Relaxed structures from a DFT study of gaseous Ta(NtBu)Br; name: bromo(tert-butylimido)tantalum

They can include metastable forms and fragments. An ion may have rearranged or come apart. Learned potentials proposed many of the starting structures.

The neutral form of Ta(NtBu)Br (1 Br, 4 C, 9 H, 1 N and 1 Ta atoms, singlet), relaxed in ωB97X-D3(BJ):
16
pbc="F F F"
Ta -1.194 2.739 0.609
C 1.131 0.02 -1.336
C 0.167 -0.016 -0.143
C -1.027 -0.932 -0.442
C 0.896 -0.479 1.125
N -0.33 1.327 0.08
H 1.973 0.698 -1.129
H 1.533 -0.986 -1.537
H 0.612 0.376 -2.239
H -1.727 -0.939 0.408
H -1.568 -0.578 -1.333
H -0.688 -1.964 -0.625
H 1.73 0.2 1.358
H 0.205 -0.486 1.983
H 1.298 -1.496 0.991
Br -3.013 2.514 2.229

The cation of Ta(NtBu)Br (1 Br, 4 C, 9 H, 1 N and 1 Ta atoms, charge +1, doublet), relaxed in ωB97X-D3(BJ):
16
pbc="F F F"
Ta -1.318 -2.763 -0.099
C 1.041 0.03 1.073
C 0.129 0.042 -0.159
C 0.922 0.307 -1.444
C -1.024 1.038 0.007
N -0.462 -1.292 -0.276
H 1.843 -0.715 0.963
H 1.505 1.02 1.196
H 0.466 -0.196 1.984
H 0.265 0.28 -2.326
H 1.382 1.305 -1.39
H 1.726 -0.434 -1.572
H -0.618 2.056 0.103
H -1.609 0.814 0.912
H -1.693 1.016 -0.866
Br -2.554 -2.509 1.896

The anion of Ta(NtBu)Br (1 Br, 4 C, 9 H, 1 N and 1 Ta atoms, charge -1, doublet), relaxed in ωB97X-D3(BJ):
16
pbc="F F F"
Ta -0.667 2.799 0.903
C 0.596 -0.147 -1.497
C 0.051 -0.19 -0.058
C -1.223 -1.052 -0.016
C 1.113 -0.796 0.876
N -0.26 1.14 0.373
H 1.498 0.484 -1.535
H 0.849 -1.157 -1.869
H -0.156 0.302 -2.166
H -1.626 -1.071 1.009
H -1.992 -0.611 -0.67
H -1.026 -2.09 -0.344
H 2.02 -0.171 0.863
H 0.733 -0.813 1.91
H 1.382 -1.826 0.576
Br -1.29 5.197 1.646
